Relaxed point defects in Y2BeTe4 (Pnma)

Each is one defect in a periodic cell, named by the atoms that it adds and removes. Nearby atoms may have rearranged, and its site needn't be the most stable one. Unless it was free, the lattice is the bulk crystal's, which may come from another functional.

One Y vacancy (Be12Te48Y23, net moment 0.8 μB), relaxed in r2SCAN+rVV10:
83
Lattice="0 8.6991 6.9176 0 0 20.7528 14.9298 8.6991 13.8352" pbc="T T T"
Be 1.391 2.177 2.667
Te 1.324 2.163 5.154
Y 0.006 4.332 6.913
Te 6.165 6.506 8.591
Te 2.46 4.152 8.737
Te 2.562 8.918 8.665
Be 1.281 2.15 9.648
Y 3.603 6.587 10.273
Y 7.465 4.373 10.379
Te 1.035 6.522 11.968
Te 1.299 2.181 12.1
Te 4.989 4.559 12.168
Te 8.502 6.57 12.205
Te 5.01 8.512 12.189
Be 6.189 6.527 13.108
Y 0.013 8.701 13.83
Y 3.837 10.854 13.803
Y 11.082 6.513 13.869
Be 8.747 10.872 14.551
Te 6.431 10.876 15.444
Te 9.935 8.879 15.475
Te 9.933 12.858 15.474
Te 6.161 6.52 15.563
Te 2.459 4.202 15.651
Te 2.461 8.855 15.663
Te 13.935 10.861 15.703
Be 1.341 2.19 16.604
Y 3.678 6.498 17.342
Y 7.479 8.702 17.295
Y 11.33 10.87 17.314
Y 7.365 4.336 17.39
Te 1.032 6.547 18.9
Te 12.461 8.511 18.945
Te 12.458 13.22 18.945
Te 1.269 2.184 19.02
Te 8.794 10.884 19.038
Te 5.021 8.578 19.104
Te 4.941 4.506 19.191
Te 8.5 6.531 19.158
Be 6.125 6.499 19.965
Y 3.839 10.904 20.729
Y 0.075 4.344 20.785
Y 11.071 6.532 20.808
Y 0.003 8.699 20.775
Be 8.737 10.882 21.493
Te 6.164 6.534 22.441
Te 9.877 8.873 22.426
Te 6.418 10.871 22.371
Te 9.861 12.895 22.435
Te 2.52 4.178 22.538
Te 13.623 15.207 22.491
Te 2.477 8.89 22.57
Te 13.88 10.862 22.611
Y 3.659 6.509 24.196
Y 11.26 10.882 24.241
Y 7.381 8.672 24.286
Be 13.642 15.214 24.938
Te 1.029 6.489 25.788
Te 12.468 8.538 25.862
Te 12.456 13.228 25.869
Te 5.015 4.475 26.013
Te 8.503 6.454 26.025
Te 8.765 10.858 25.989
Te 4.945 8.517 26.063
Be 6.143 6.541 26.861
Y 11.076 6.519 27.678
Y 0.099 8.694 27.707
Y 14.925 13.055 27.677
Be 8.685 10.857 28.462
Te 6.355 10.855 29.197
Te 9.954 8.866 29.326
Te 9.955 12.852 29.319
Te 13.619 15.235 29.415
Te 13.915 10.883 29.565
Y 7.427 8.756 31.044
Y 7.426 12.972 31.035
Y 11.308 10.863 31.191
Be 13.644 15.236 31.865
Te 12.503 8.52 32.805
Te 12.499 13.225 32.784
Te 8.766 10.864 32.864
Te 13.6 15.223 36.33
Be 13.637 15.221 38.772
